Relaxed structures: Fm-3m MgS(100) on Fm-3m SrO(100)

1 cell of MgS(100) on 1 of SrO(100), with [01-1] along [011]; the film is strained by −0.6% and −0.6% in the plane and +0.6% along its normal. The learned potential PET-MAD placed the film on the substrate, for up to three pairs of terminations. DFT then relaxed up to 6 Å on each side of the interface, with the rest of the substrate held and the rest of the film rigid, and the same atoms of each slab alone.

The interface (7 Mg, 7 O, 7 S and 7 Sr atoms), relaxed in r2SCAN+rVV10:
28
Lattice="3.6408 0 0 0 3.6408 0 0 0 48" pbc="T T F"
Sr 3.64 0 7.139
O 1.819 1.816 7.21
O 3.639 0.001 9.69
Sr 1.821 1.822 9.689
Sr 0 0 12.271
O 1.82 1.82 12.271
O 0 0 14.845
Sr 1.82 1.82 14.845
Sr 0 0 17.419
O 1.82 1.82 17.419
Sr 1.823 1.819 19.992
O 0.002 3.64 19.964
Sr 0.004 3.64 22.517
O 1.826 1.819 22.623
Mg 1.827 1.819 25.045
S 0.007 3.639 25.283
S 1.827 1.82 27.787
Mg 0.007 3.64 27.849
Mg 1.829 1.819 30.416
S 0.008 3.639 30.416
S 1.829 1.819 33.021
Mg 0.008 3.639 33.021
Mg 1.829 1.819 35.627
S 0.008 3.639 35.627
S 1.828 1.816 38.199
Mg 0.008 3.638 38.281
Mg 1.825 1.817 40.714
S 0.007 3.635 40.9

The strained slab of Fm-3m MgS(100) alone (7 Mg and 7 S atoms), relaxed in r2SCAN+rVV10:
14
Lattice="3.6408 0 0 0 3.6408 0 0 0 28.8" pbc="T T F"
S 0.012 3.64 6.509
Mg 1.833 1.82 6.698
Mg 0.013 0 9.143
S 1.833 1.82 9.208
S 0.013 0.001 11.795
Mg 1.834 1.821 11.795
Mg 0.013 0.001 14.4
S 1.834 1.821 14.4
S 0.013 0.001 17.005
Mg 1.834 1.821 17.005
S 1.833 1.818 19.578
Mg 0.013 0 19.66
Mg 1.831 1.82 22.093
S 0.012 3.638 22.279
